Relaxed structures from a DFT study of these cases:
- an O vacancy near the interface of amorphous SiO2 on amorphous InGaZnO4
- an O vacancy with added 2 H near the interface of amorphous SiO2 on amorphous InGaZnO4

They can include metastable forms and reference structures, such as a clean host or a free molecule. Learned potentials proposed many of the starting structures, and made any amorphous part.

A periodic cell (Ga20H2In20O149Si35Zn20, charge +4), relaxed in HSE06:
246
Lattice="11 0 0 0 11 0 0 0 26.3236" pbc="T T T"
O 6.834 4.58 0.024
Si 9.335 10.112 0.095
O 7.67 10.101 0.195
O 4.553 10.384 0.339
O 6.696 1.939 0.364
Zn 8.744 2.142 0.369
Zn 0.529 5.82 0.447
O 9.886 0.589 0.519
O 1.639 7.474 0.536
O 1.903 2.44 0.629
O 4.603 3.757 0.623
Ga 6.22 0.201 0.679
O 1.823 10.365 0.692
In 5.428 5.852 0.972
O 9.641 6.019 1.056
O 6.818 7.449 1.101
O 10.025 9.072 1.137
In 0.763 0.926 1.569
Ga 0.945 8.774 1.843
O 9.113 3.27 1.914
Zn 2.906 3.654 1.856
In 8.755 7.594 1.955
O 1.107 4.816 2.135
O 6.124 0.039 2.477
Zn 4.469 9.721 2.471
Ga 10.647 3.812 2.732
O 4.41 5.681 2.731
O 2.607 8.701 2.799
O 10.915 7.591 3.11
O 0.559 10.396 3.087
O 0.392 2.184 3.2
Zn 7.967 2.524 3.184
O 3.518 0.195 3.319
O 6.218 3.068 3.489
O 3.468 3.037 3.568
Zn 3.622 7.252 3.64
O 8.203 8.65 3.707
Zn 0.885 6.022 3.76
Zn 7.416 10.436 3.806
In 5.039 1.422 3.924
Ga 5.438 4.67 3.877
O 6.985 5.814 3.991
O 5.059 8.561 4.039
Ga 2.185 10.193 4.027
O 8.562 1.011 4.215
O 10.256 4.721 4.374
Zn 6.65 7.621 4.6
In 10.627 0.84 4.659
In 10.03 8.373 4.827
O 2.407 6.378 4.92
Ga 2.586 2.403 5.032
O 6.209 0.155 5.239
O 1.704 0.805 5.299
In 8.421 5.274 5.332
O 4.777 4.859 5.594
O 2.496 9.257 5.604
Zn 5.022 9.575 5.751
O 10.623 10.054 5.774
O 4.258 2.087 5.901
O 1.757 3.752 6.026
O 8.618 7.342 6.149
O 7.402 3.568 6.162
Zn 10.821 3.789 6.162
Ga 3.038 5.085 6.223
O 0.23 7.237 6.214
In 7.806 1.355 6.316
O 10.018 2.026 6.319
Ga 1.985 7.707 6.436
O 6.068 8.005 6.645
Ga 5.517 3.649 6.818
In 1.823 10.63 7.119
O 9.497 5.022 7.199
O 8.04 10.448 7.298
O 3.117 6.544 7.403
Ga 7.627 8.629 7.42
O 4.237 10.242 7.397
Ga 4.439 1.061 7.526
Ga 10.115 6.847 7.629
Zn 9.923 10.075 7.572
O 6.034 1.964 7.66
Zn 5.175 6.704 7.848
O 3.735 3.972 7.892
O 2.693 1.279 8.105
Ga 8.028 4.115 8.107
O 6.274 4.993 8.05
O 1.747 8.752 8.247
Zn 10.297 1.798 8.341
O 0.242 0.111 8.448
O 8.391 2.292 8.461
O 9.264 8.342 8.485
Ga 2.311 2.97 8.591
O 0.515 3.326 8.788
O 0.367 6.252 8.922
O 6.801 8.868 9.317
Ga 6.762 1.58 9.401
In 2.337 7.018 9.437
In 4.632 9.63 9.4
O 4.432 7.611 9.531
O 5.036 0.664 9.61
Zn 4.713 4.162 9.65
Ga 10.72 4.733 9.706
H 6.641 7.992 9.717
O 8.856 4.79 9.771
Zn 1.087 9.711 9.929
O 6.424 3.322 10.155
O 3.14 2.93 10.312
In 8.637 9.588 10.351
O 7.733 0.463 10.55
O 3.501 5.54 10.626
O 2.954 10.117 10.749
Ga 7.384 4.751 10.914
O 6.515 6.33 10.921
O 10.52 10.23 10.914
In 3.496 1.081 11.142
O 1.502 7.932 11.221
O 0.501 4.849 11.4
H 7.584 7.427 11.402
Ga 4.798 6.617 11.476
O 9.787 2.221 11.559
Zn 2.378 4.171 11.57
O 8.287 8.048 11.729
Ga 10.756 0.707 11.981
O 1.456 1.43 12.1
In 7.813 1.969 12.066
O 5.743 1.696 12.172
O 4.708 8.307 12.305
Zn 10.422 3.714 12.631
O 7.637 4.045 12.587
In 0.554 6.674 12.59
In 2.725 9.029 12.697
O 4.722 5.417 13.13
O 3.726 0.608 13.27
O 9.758 10.736 13.447
O 2.562 3.986 13.502
O 2.417 6.677 13.47
Si 5.272 1.035 13.567
O 10.127 5.465 13.63
Zn 8.691 7.612 13.554
O 10.505 8.164 13.697
O 6.226 10.638 13.739
Ga 5.557 8.872 13.849
O 1.304 10.066 13.793
Si 3.287 5.398 13.968
In 1.993 1.883 14.065
O 10.907 2.56 14.149
In 6.122 3.981 14.05
O 8.289 1.89 14.216
Si 10.8 9.685 14.191
Zn 7.992 0.002 14.478
O 6.945 7.832 14.468
O 5.437 2.172 14.679
O 4.006 9.04 14.792
Si 9.586 2.422 15.075
Si 9.854 5.347 15.248
O 6.485 5.311 15.47
O 3.596 5.494 15.534
O 8.792 6.564 15.541
O 9.189 3.914 15.583
Si 7.157 6.702 15.708
O 10.323 9.815 15.754
O 2.285 1.926 16.003
O 0.208 5.558 16.069
O 9.897 1.384 16.266
Si 4.072 9.595 16.333
O 5.43 10.504 16.387
O 7.967 10.72 16.526
O 2.773 10.438 16.71
Si 9.619 10.87 16.762
O 4.539 3.617 17.038
Si 3.73 5.003 17.074
O 6.716 7.379 17.081
Si 2.54 0.966 17.248
Si 6.554 0.09 17.382
O 4.307 8.399 17.359
O 6.379 1.682 17.534
Si 0.697 5.433 17.617
O 2.22 4.889 17.65
Si 5.033 2.465 18.044
O 4.623 5.978 18.013
Si 5.38 7.393 18.019
O 3.846 1.375 18.124
O 1.284 0.977 18.242
O 0.616 6.923 18.244
O 10.031 10.645 18.273
O 10.683 4.449 18.401
O 6.584 10.384 18.815
Si 10.976 0.695 19.109
O 10.076 2.018 19.266
O 5.373 3.122 19.473
O 5.909 7.938 19.452
O 2.609 7.987 19.627
Si 10.382 3.534 19.706
Si 1.125 7.346 19.713
Si 5.931 9.485 19.999
O 4.376 9.827 20.278
O 3.152 4.165 20.448
O 0.172 8.44 20.423
O 0.366 0.068 20.52
O 0.696 3.477 20.64
O 9.112 4.085 20.556
O 1.199 6.013 20.61
Si 4.712 3.891 20.717
Si 3.339 8.737 20.864
O 5.389 5.346 20.963
Si 1.749 4.588 21.103
Si 0.651 9.71 21.325
O 6.694 9.737 21.383
O 2.212 9.526 21.702
O 4.045 7.598 21.78
O 4.88 2.993 22.045
Si 8.782 4.006 22.134
Si 5.039 6.387 22.148
O 7.477 3.123 22.463
O 6.427 7.04 22.617
O 1.895 4.705 22.706
O 10.867 9.803 22.712
O 8.562 5.486 22.769
O 8.878 8.119 22.845
O 6.093 0.886 22.902
O 10.113 3.463 22.878
Si 6.775 10.429 22.858
Si 6.083 2.484 22.984
O 8.367 10.682 23.094
Si 7.913 6.888 23.183
O 4.365 5.515 23.364
Si 9.456 9.537 23.382
Si 2.912 5.025 23.899
O 6.132 9.539 24.036
Si 10.517 3.466 24.434
O 5.752 2.956 24.51
O 0.655 2.336 24.678
O 2.929 3.652 24.791
O 2.396 6.295 24.787
O 7.755 6.863 24.817
O 9.722 9.541 24.978
O 2.894 0.884 25.117
O 10.852 4.914 25.123
O 2.89 9.066 25.088
O 9.072 3.189 25.175
Si 2.143 2.336 25.333
In 6.373 8.34 25.599
In 8.721 5.236 25.748
Si 2.832 7.556 25.712
Si 3.04 10.464 25.922
Si 5.887 3.264 26.079
O 4.404 7.296 26.164

A periodic cell (Ga20H2In20O149Si35Zn20, charge +4), relaxed in HSE06:
246
Lattice="11 0 0 0 11 0 0 0 26.3236" pbc="T T T"
Si 9.298 10.021 0.116
O 6.708 1.875 0.199
Zn 8.747 2.086 0.303
O 7.635 10.016 0.262
O 9.86 0.503 0.502
Zn 0.524 5.741 0.467
O 1.57 7.451 0.519
O 4.578 10.352 0.482
O 1.872 2.429 0.615
O 4.618 3.663 0.573
Ga 6.254 0.197 0.763
O 1.894 10.377 0.764
In 5.416 5.761 0.972
O 9.627 5.902 1.082
O 6.823 7.334 1.065
O 9.988 8.973 1.148
In 0.721 0.897 1.532
O 9.03 3.15 1.909
Zn 2.927 3.622 1.871
Ga 0.833 8.663 1.884
In 8.719 7.465 2
O 1.08 4.743 2.148
Zn 4.274 9.343 2.26
O 6.478 0.463 2.542
Ga 10.566 3.753 2.708
O 4.365 5.4 2.708
O 2.476 8.535 2.84
Zn 7.803 2.229 3.009
O 0.284 2.104 3.148
O 10.849 7.486 3.128
O 0.528 10.325 3.065
O 3.325 2.628 3.444
Zn 3.56 7 3.566
O 3.791 10.729 3.554
O 6.22 3 3.678
O 5.075 8.218 3.686
O 8.213 8.627 3.677
Zn 0.85 5.933 3.809
In 5.014 1.336 3.932
Ga 5.585 4.668 3.911
O 7.062 5.811 3.926
Zn 7.451 10.378 3.864
Ga 2.127 10.126 4.01
O 8.488 1.008 4.398
O 10.316 4.645 4.379
In 10.566 0.842 4.658
Zn 6.713 7.612 4.668
In 10.024 8.334 4.845
O 2.395 6.299 4.953
Ga 2.571 2.301 5.058
O 1.643 0.703 5.218
Zn 4.575 9.41 5.216
In 8.533 5.295 5.298
O 6.141 10.632 5.287
O 4.785 4.748 5.582
O 2.592 9.256 5.649
O 4.199 1.826 5.841
O 10.567 10.058 5.803
O 1.819 3.687 6.041
O 8.715 7.223 6.048
O 7.465 3.728 6.224
Zn 10.899 3.838 6.29
Ga 3.077 5.049 6.264
O 0.292 7.322 6.261
In 8.007 1.671 6.41
O 10.138 2.066 6.36
Ga 2.041 7.705 6.511
O 5.944 8.067 6.459
Ga 5.612 3.785 6.936
Ga 6.495 9.758 7.018
In 1.541 10.638 7.088
O 9.608 5.061 7.277
O 3.185 6.532 7.419
O 7.931 10.813 7.393
Ga 4.443 1.04 7.546
Zn 9.668 9.969 7.537
O 4.721 10.216 7.518
O 6.029 2.046 7.61
Ga 10.084 6.96 7.642
O 3.779 3.912 7.895
Zn 5.261 6.859 7.851
O 2.649 1.183 8.039
O 6.322 5.141 8.085
Ga 8.095 4.306 8.175
O 1.869 8.842 8.258
O 0.04 0.072 8.447
Zn 10.271 1.816 8.468
O 8.41 2.465 8.497
Ga 2.326 2.9 8.576
O 9.506 8.415 8.656
O 0.542 3.332 8.782
O 0.467 6.273 8.871
O 6.749 9.138 9.235
Ga 6.745 1.673 9.39
H 6.723 8.185 9.395
In 2.376 7.034 9.452
O 4.981 0.809 9.629
O 4.462 7.651 9.564
In 4.638 9.701 9.602
Zn 4.672 4.178 9.711
Ga 10.771 4.796 9.668
O 8.902 4.898 9.836
Zn 1.004 9.655 9.932
O 6.411 3.408 10.149
O 3.094 2.945 10.307
In 8.657 9.642 10.254
O 7.736 0.551 10.507
O 3.516 5.563 10.647
O 2.949 10.167 10.834
Ga 7.403 4.801 10.948
O 6.548 6.372 10.969
O 10.523 10.27 10.973
In 3.474 1.138 11.225
O 1.5 7.958 11.211
O 0.502 4.886 11.392
H 7.522 7.544 11.377
Ga 4.828 6.675 11.451
O 9.803 2.242 11.564
Zn 2.355 4.202 11.574
O 8.178 8.214 11.718
Ga 10.775 0.738 12.025
In 7.825 1.981 12.072
O 1.463 1.493 12.152
O 5.743 1.756 12.197
O 4.721 8.369 12.292
Zn 10.404 3.751 12.623
O 7.664 4.058 12.598
In 0.541 6.703 12.585
In 2.716 9.021 12.732
O 4.735 5.478 13.132
O 3.728 0.709 13.344
O 2.571 4.048 13.508
O 2.417 6.738 13.461
Zn 8.663 7.736 13.494
O 9.769 10.778 13.495
Si 5.285 1.111 13.606
O 10.132 5.491 13.628
O 10.489 8.196 13.692
Ga 5.574 8.933 13.835
O 1.309 10.074 13.816
O 6.23 10.704 13.759
Si 3.301 5.463 13.961
In 1.995 1.971 14.115
In 6.144 4.045 14.05
O 8.3 1.927 14.226
O 10.908 2.613 14.161
Si 10.804 9.709 14.213
Zn 8.001 0.043 14.502
O 6.963 7.902 14.471
O 5.477 2.243 14.714
O 4.022 9.076 14.787
Si 9.591 2.462 15.089
Si 9.855 5.391 15.245
O 6.486 5.383 15.466
O 3.595 5.565 15.53
O 8.805 6.61 15.549
O 9.193 3.956 15.595
Si 7.178 6.764 15.704
O 10.34 9.828 15.781
O 2.232 1.979 16.062
O 0.217 5.601 16.059
O 9.907 1.41 16.273
Si 4.083 9.628 16.33
O 5.447 10.524 16.402
O 7.981 10.744 16.548
O 2.791 10.485 16.698
Si 9.635 10.895 16.775
O 4.538 3.654 16.997
Si 3.741 5.048 17.059
O 6.724 7.441 17.076
Si 2.546 0.996 17.274
Si 6.566 0.119 17.396
O 4.296 8.427 17.357
O 6.395 1.714 17.521
O 2.234 4.936 17.644
Si 0.708 5.468 17.604
Si 5.049 2.51 18.007
O 4.644 6.006 18.005
Si 5.385 7.43 18.008
O 3.869 1.417 18.118
O 1.329 0.954 18.314
O 0.611 6.948 18.253
O 10.048 10.662 18.285
O 10.704 4.466 18.38
O 6.582 10.43 18.842
Si 10.987 0.7 19.138
O 10.099 2.034 19.257
O 5.397 3.199 19.418
O 5.904 7.969 19.447
O 2.605 8.009 19.64
Si 10.408 3.551 19.683
Si 1.121 7.367 19.723
Si 5.925 9.508 20.008
O 4.37 9.851 20.293
O 3.171 4.216 20.436
O 0.168 8.457 20.443
O 9.137 4.101 20.533
O 0.328 0.082 20.569
O 0.723 3.492 20.616
O 1.195 6.035 20.622
Si 4.733 3.928 20.679
Si 3.337 8.758 20.876
O 5.413 5.374 20.964
Si 1.762 4.61 21.093
Si 0.643 9.719 21.355
O 6.681 9.716 21.405
O 2.208 9.542 21.72
O 4.051 7.617 21.788
O 4.907 2.977 21.968
Si 8.8 3.981 22.104
Si 5.041 6.401 22.151
O 7.511 3.066 22.406
O 1.9 4.706 22.701
O 6.425 7.044 22.651
O 10.139 3.454 22.848
O 8.543 5.447 22.758
O 8.886 8.089 22.809
O 10.868 9.788 22.755
O 6.084 0.866 22.897
Si 6.096 2.467 22.92
Si 6.762 10.407 22.879
O 8.356 10.649 23.117
Si 7.925 6.861 23.17
O 4.367 5.514 23.356
Si 9.443 9.498 23.388
Si 2.916 5.026 23.894
O 6.118 9.535 24.078
O 5.743 2.994 24.417
Si 10.552 3.436 24.401
O 0.692 2.301 24.634
O 2.932 3.654 24.788
O 2.415 6.302 24.784
O 7.804 6.84 24.807
O 9.658 9.45 24.993
O 9.106 3.149 25.137
O 10.878 4.878 25.111
O 2.966 0.882 25.16
O 2.928 9.067 25.151
Si 2.164 2.328 25.332
In 6.418 8.291 25.6
In 8.729 5.187 25.727
Si 2.809 7.543 25.748
Si 5.891 3.221 25.994
Si 3.075 10.468 25.974
O 6.833 4.535 26.297
O 4.354 7.284 26.291

A periodic cell (Ga20H2In20O149Si35Zn20, charge +3, net moment 1 μB), relaxed in HSE06:
246
Lattice="11 0 0 0 11 0 0 0 26.3236" pbc="T T T"
O 6.87 4.592 0.031
Si 9.281 10.146 0.086
O 7.59 10.026 0.19
O 4.576 10.363 0.298
O 6.671 1.953 0.397
O 9.731 0.602 0.461
O 4.614 3.846 0.548
Zn 0.468 5.846 0.521
O 1.556 7.525 0.511
Zn 8.808 2.207 0.574
Ga 6.231 0.217 0.685
O 2.06 2.57 0.683
O 1.905 10.46 0.772
In 5.417 5.861 0.921
O 9.581 6.042 1.051
O 6.769 7.449 1.133
O 9.982 9.098 1.147
Ga 0.858 8.893 1.798
Zn 2.994 3.952 1.868
In 8.729 7.615 1.972
In 1.756 1.109 2.129
O 9.087 3.236 2.193
O 1.048 4.848 2.221
Zn 4.433 9.595 2.393
O 6.032 10.966 2.472
O 4.33 5.548 2.687
O 2.502 8.59 2.802
Ga 10.652 3.778 2.905
O 10.814 7.621 3.138
O 0.614 10.445 3.106
O 3.39 0.062 3.222
O 6.017 3.034 3.209
O 3.156 2.646 3.307
O 0.53 2.25 3.495
Zn 7.851 2.626 3.49
Zn 3.532 7.138 3.61
O 8.124 8.631 3.75
In 4.947 1.361 3.835
Ga 5.532 4.668 3.831
Zn 0.758 6.063 3.831
Zn 7.334 10.421 3.826
O 4.967 8.453 3.972
O 7.014 5.784 4.052
Ga 2.143 9.987 4.098
O 8.508 0.937 4.267
O 10.211 4.75 4.524
In 10.586 0.737 4.631
Zn 6.591 7.592 4.571
O 2.352 6.301 4.936
In 9.931 8.296 4.881
Ga 2.39 2.345 4.96
O 6.051 0.097 5.215
O 1.719 0.657 5.333
O 4.741 4.786 5.499
In 8.309 5.198 5.574
O 4.16 2.095 5.728
O 7.266 3.338 5.663
O 2.552 9.133 5.659
Zn 4.935 9.479 5.714
O 10.618 9.968 5.776
O 1.751 3.685 6.087
Zn 10.775 3.777 6.235
Ga 3.046 5.015 6.213
O 8.582 7.296 6.249
In 7.844 1.342 6.334
O 10.051 1.97 6.3
O 0.182 7.173 6.251
Ga 1.939 7.615 6.48
O 6.04 7.986 6.594
Ga 5.602 3.621 6.702
In 1.832 10.575 7.165
Ga 4.402 1.044 7.255
O 8.041 10.424 7.284
O 9.41 4.963 7.398
O 3.108 6.462 7.404
Ga 7.599 8.607 7.417
O 4.217 10.232 7.378
O 5.99 1.909 7.569
Zn 9.934 10.03 7.574
Ga 10.077 6.798 7.692
O 6.461 5.01 7.761
Zn 5.173 6.675 7.811
O 3.861 3.939 7.875
O 2.743 1.269 8.064
Zn 10.301 1.794 8.309
O 1.726 8.703 8.253
O 8.387 2.324 8.369
O 0.236 0.092 8.454
Ga 2.376 2.969 8.524
O 9.259 8.336 8.533
Ga 7.901 4.123 8.66
O 0.568 3.303 8.764
O 0.413 6.234 8.927
O 6.782 8.876 9.246
Ga 6.662 1.534 9.329
In 2.382 6.984 9.449
O 4.435 7.607 9.446
In 4.609 9.629 9.38
O 5.035 0.615 9.719
Zn 4.793 4.071 9.707
Ga 10.821 4.704 9.715
H 6.651 8.006 9.684
O 6.576 3.336 9.959
Zn 1.046 9.629 9.957
O 8.98 4.858 10.052
O 3.166 2.919 10.278
In 8.582 9.726 10.284
O 7.763 0.599 10.475
O 3.624 5.512 10.616
O 2.909 10.061 10.735
O 6.577 6.505 10.847
O 10.488 10.222 10.905
In 3.396 1.038 11.086
O 1.506 7.879 11.21
O 0.637 4.829 11.388
O 9.845 2.269 11.51
Ga 7.996 5.574 11.502
Ga 4.876 6.579 11.516
H 7.196 8.017 11.519
Zn 2.497 4.174 11.572
In 7.818 2.284 11.83
O 7.784 8.691 11.917
Ga 10.726 0.709 11.968
O 1.441 1.408 12.097
O 5.82 1.921 12.202
O 4.73 8.299 12.263
Zn 10.637 3.649 12.623
O 7.614 4.216 12.642
In 0.554 6.646 12.596
In 2.746 8.945 12.703
O 3.772 0.706 13.185
O 4.756 5.443 13.152
Zn 8.614 7.607 13.336
O 9.808 10.768 13.438
Si 5.318 1.129 13.512
O 2.614 3.985 13.504
O 2.434 6.68 13.469
O 10.424 8.154 13.598
O 10.288 5.348 13.661
O 6.23 10.714 13.664
Ga 5.63 8.929 13.766
O 1.314 9.967 13.783
Si 3.315 5.409 13.978
In 2.05 1.867 14.059
O 8.329 1.975 14.11
In 6.152 3.962 14.103
O 10.972 2.516 14.155
Si 10.79 9.646 14.154
Zn 8.014 0.094 14.319
O 6.952 7.832 14.447
O 5.424 2.175 14.719
O 4.049 9.071 14.708
Si 9.611 2.417 15.03
Si 9.897 5.322 15.252
O 6.479 5.327 15.496
O 3.591 5.496 15.547
O 8.82 6.526 15.485
O 9.24 3.89 15.603
Si 7.198 6.708 15.677
O 10.316 9.765 15.718
O 2.285 1.896 16.006
O 0.226 5.557 16.108
O 9.898 1.35 16.204
Si 4.097 9.588 16.264
O 5.433 10.515 16.333
O 7.957 10.728 16.444
O 2.79 10.406 16.675
Si 9.602 10.843 16.699
O 4.521 3.611 17.053
Si 3.741 5.012 17.088
O 6.78 7.385 17.065
Si 2.546 0.924 17.239
Si 6.564 0.095 17.319
O 4.346 8.373 17.267
O 6.379 1.684 17.5
O 2.237 4.918 17.687
Si 0.705 5.438 17.651
Si 5.031 2.444 18.035
O 4.664 5.982 18
Si 5.423 7.396 17.971
O 3.851 1.344 18.113
O 1.292 0.908 18.239
O 10.002 10.642 18.221
O 0.596 6.935 18.256
O 10.706 4.447 18.449
O 6.587 10.386 18.755
Si 10.957 0.661 19.082
O 10.096 2.01 19.256
O 5.911 7.955 19.412
O 5.382 3.082 19.471
O 2.6 8.014 19.603
Si 10.396 3.515 19.74
Si 1.133 7.339 19.719
Si 5.935 9.503 19.951
O 4.378 9.843 20.238
O 3.149 4.077 20.447
O 0.306 0.02 20.5
O 0.173 8.394 20.474
O 9.143 4.064 20.618
O 1.252 5.981 20.567
O 0.697 3.449 20.688
Si 4.717 3.855 20.712
Si 3.342 8.76 20.836
O 5.346 5.334 20.925
Si 1.769 4.561 21.106
Si 0.639 9.693 21.34
O 6.702 9.766 21.329
O 4.051 7.614 21.741
O 2.216 9.55 21.678
O 4.915 2.984 22.051
Si 5.037 6.393 22.105
Si 8.81 3.98 22.198
O 7.508 3.081 22.48
O 6.454 7.021 22.507
O 1.918 4.743 22.697
O 10.873 9.786 22.739
O 8.897 8.082 22.829
Si 6.774 10.405 22.831
O 6.096 0.865 22.919
O 8.556 5.452 22.852
Si 6.106 2.463 22.999
O 10.12 3.441 22.972
O 8.366 10.645 23.073
Si 7.894 6.884 23.175
O 4.382 5.551 23.352
Si 9.45 9.504 23.395
Si 2.929 5.057 23.898
O 6.117 9.468 23.958
O 5.783 2.961 24.512
Si 10.526 3.473 24.535
O 0.684 2.373 24.775
O 2.951 3.681 24.769
O 2.409 6.329 24.778
O 7.674 6.888 24.801
O 9.656 9.472 24.993
O 2.925 0.929 25.148
O 2.827 9.105 25.091
O 10.87 4.955 25.151
O 9.101 3.219 25.31
Si 2.181 2.384 25.388
In 6.344 8.393 25.623
In 8.717 5.288 25.705
Si 2.777 7.594 25.72
Si 3.044 10.493 25.923
Si 5.922 3.28 26.08
O 4.341 7.356 26.225

A periodic cell (Ga20H2In20O149Si35Zn20, charge +3, net moment 1 μB), relaxed in HSE06:
246
Lattice="11 0 0 0 11 0 0 0 26.3236" pbc="T T T"
O 6.87 4.585 0.028
Si 9.28 10.143 0.093
O 7.589 10.02 0.194
O 4.579 10.351 0.3
O 6.668 1.946 0.395
O 9.726 0.598 0.477
O 4.614 3.838 0.549
Zn 0.464 5.838 0.527
O 1.553 7.518 0.514
Zn 8.802 2.204 0.586
Ga 6.231 0.21 0.693
O 2.063 2.563 0.688
O 1.909 10.453 0.775
In 5.413 5.852 0.919
O 9.575 6.033 1.048
O 6.758 7.445 1.137
O 9.979 9.091 1.15
Ga 0.856 8.884 1.802
Zn 2.992 3.943 1.875
In 8.72 7.607 1.964
In 1.758 1.103 2.134
O 9.076 3.225 2.21
O 1.042 4.839 2.226
Zn 4.432 9.585 2.4
O 6.031 10.954 2.479
O 4.325 5.538 2.686
O 2.501 8.582 2.808
Ga 10.643 3.772 2.913
O 10.816 7.608 3.132
O 0.617 10.44 3.104
O 3.391 0.053 3.23
O 6.01 3.018 3.208
O 3.154 2.636 3.317
O 0.526 2.244 3.497
Zn 7.845 2.619 3.517
Zn 3.53 7.127 3.613
O 8.115 8.61 3.75
In 4.949 1.347 3.847
Ga 5.523 4.652 3.83
Zn 0.76 6.052 3.836
Zn 7.331 10.405 3.833
O 4.964 8.441 3.979
O 7.005 5.767 4.063
Ga 2.141 9.98 4.104
O 8.501 0.919 4.281
O 10.204 4.746 4.53
In 10.582 0.73 4.624
Zn 6.582 7.575 4.577
O 2.353 6.293 4.943
In 9.921 8.269 4.872
Ga 2.392 2.335 4.972
O 6.05 0.075 5.229
O 1.716 0.648 5.342
O 4.734 4.762 5.498
In 8.29 5.181 5.593
O 4.161 2.077 5.74
O 7.263 3.31 5.655
O 2.56 9.128 5.665
Zn 4.928 9.462 5.726
O 10.602 9.952 5.744
O 1.754 3.678 6.099
Zn 10.775 3.77 6.229
Ga 3.049 5.011 6.224
O 0.184 7.167 6.247
O 10.053 1.96 6.298
O 8.578 7.284 6.26
In 7.849 1.326 6.351
Ga 1.942 7.609 6.482
O 6.033 7.971 6.606
Ga 5.6 3.607 6.705
In 1.851 10.57 7.177
Ga 4.408 1.031 7.269
O 8.042 10.41 7.338
O 9.416 4.95 7.397
O 3.115 6.461 7.412
Ga 7.594 8.581 7.43
O 4.22 10.219 7.4
Zn 9.953 10.01 7.538
O 5.994 1.896 7.578
O 6.484 5.003 7.729
Ga 10.084 6.779 7.687
O 3.874 3.937 7.888
Zn 5.184 6.667 7.851
O 2.751 1.266 8.081
O 1.712 8.694 8.25
Zn 10.309 1.793 8.306
O 0.233 0.084 8.436
O 8.395 2.325 8.371
Ga 2.387 2.969 8.54
O 9.281 8.327 8.528
Ga 7.902 4.121 8.664
O 0.576 3.293 8.785
O 0.411 6.213 8.921
Ga 6.652 1.537 9.341
O 6.795 8.831 9.259
In 4.634 9.621 9.403
In 2.359 6.976 9.453
O 4.41 7.609 9.48
O 5.033 0.607 9.738
Zn 4.794 4.092 9.738
Ga 10.816 4.692 9.729
H 6.709 7.993 9.776
O 6.575 3.336 9.958
Zn 1.046 9.627 9.959
O 8.976 4.864 10.057
In 8.617 9.763 10.164
O 3.169 2.918 10.296
O 7.762 0.613 10.476
O 3.59 5.519 10.616
O 6.506 6.381 10.691
O 2.905 10.05 10.739
O 10.494 10.244 10.893
In 3.377 1.03 11.094
O 1.467 7.873 11.206
O 0.618 4.84 11.404
O 9.853 2.286 11.513
Ga 7.933 5.604 11.461
Ga 4.874 6.618 11.46
Zn 2.478 4.184 11.573
In 7.829 2.319 11.818
O 7.744 9.025 11.918
Ga 10.718 0.716 11.978
O 1.441 1.394 12.117
O 5.844 1.909 12.196
H 7.29 9.814 12.242
O 4.71 8.302 12.287
Zn 10.608 3.674 12.643
O 7.619 4.25 12.633
In 0.515 6.658 12.616
In 2.715 8.919 12.688
O 4.754 5.467 13.134
O 3.78 0.719 13.192
Zn 8.494 7.726 13.153
Si 5.329 1.131 13.505
O 2.622 3.996 13.503
O 2.411 6.687 13.467
O 10.322 8.164 13.547
O 9.806 10.805 13.454
O 6.238 10.689 13.649
O 10.253 5.364 13.675
Ga 5.573 8.894 13.825
O 1.282 9.902 13.784
Si 3.318 5.427 13.965
In 2.054 1.903 14.063
O 8.335 2.008 14.113
In 6.15 3.984 14.092
Si 10.745 9.632 14.139
O 10.978 2.541 14.166
Zn 8.006 0.144 14.378
O 6.96 7.83 14.417
O 5.458 2.175 14.711
O 4.014 9.065 14.753
Si 9.618 2.437 15.041
Si 9.887 5.343 15.274
O 6.488 5.346 15.485
O 3.598 5.514 15.535
O 9.248 3.9 15.629
O 8.83 6.538 15.57
Si 7.216 6.723 15.672
O 10.284 9.747 15.71
O 2.292 1.925 16.009
O 0.24 5.56 16.103
O 9.898 1.344 16.195
Si 4.074 9.606 16.3
O 5.423 10.523 16.34
O 7.949 10.739 16.455
O 2.772 10.436 16.696
Si 9.602 10.838 16.698
O 4.533 3.624 17.038
O 6.743 7.435 17.028
Si 3.747 5.024 17.075
Si 2.538 0.959 17.25
Si 6.554 0.102 17.33
O 4.316 8.406 17.321
O 6.375 1.692 17.504
Si 0.713 5.438 17.647
O 2.248 4.922 17.681
Si 5.033 2.464 18.033
O 4.668 5.994 17.987
Si 5.414 7.415 17.97
O 3.847 1.371 18.121
O 1.282 0.955 18.246
O 10.012 10.645 18.217
O 0.603 6.933 18.261
O 10.717 4.445 18.448
O 6.581 10.393 18.763
Si 10.951 0.675 19.085
O 10.076 2.015 19.266
O 5.924 7.955 19.413
O 5.386 3.107 19.465
O 2.601 8.001 19.621
Si 10.395 3.52 19.742
Si 1.131 7.335 19.727
Si 5.936 9.5 19.958
O 4.379 9.837 20.245
O 3.147 4.083 20.445
O 0.309 0.024 20.495
O 0.172 8.397 20.475
O 9.149 4.082 20.624
O 1.238 5.977 20.579
O 0.697 3.442 20.689
Si 4.715 3.866 20.711
Si 3.34 8.759 20.848
O 5.34 5.346 20.929
Si 1.766 4.557 21.109
Si 0.636 9.697 21.339
O 6.704 9.762 21.335
O 2.212 9.555 21.681
O 4.052 7.622 21.761
O 4.917 2.99 22.046
Si 5.036 6.396 22.117
Si 8.813 3.983 22.203
O 7.508 3.085 22.477
O 6.456 7.02 22.517
O 1.92 4.734 22.7
O 10.868 9.793 22.736
O 8.898 8.084 22.837
Si 6.772 10.406 22.835
O 6.095 0.867 22.911
O 8.558 5.451 22.871
Si 6.106 2.466 22.994
O 10.12 3.435 22.978
O 8.362 10.647 23.082
Si 7.896 6.886 23.186
O 4.382 5.548 23.36
Si 9.45 9.508 23.401
Si 2.928 5.051 23.902
O 6.111 9.473 23.963
O 5.783 2.958 24.509
Si 10.527 3.463 24.541
O 0.686 2.364 24.779
O 2.951 3.675 24.773
O 2.403 6.324 24.779
O 7.673 6.892 24.811
O 9.663 9.48 24.997
O 2.825 9.099 25.093
O 2.93 0.923 25.153
O 10.871 4.946 25.155
O 9.103 3.208 25.317
Si 2.183 2.378 25.393
In 6.334 8.393 25.627
In 8.715 5.28 25.698
Si 2.773 7.588 25.721
Si 3.045 10.486 25.927
Si 5.921 3.273 26.079
O 4.336 7.348 26.225
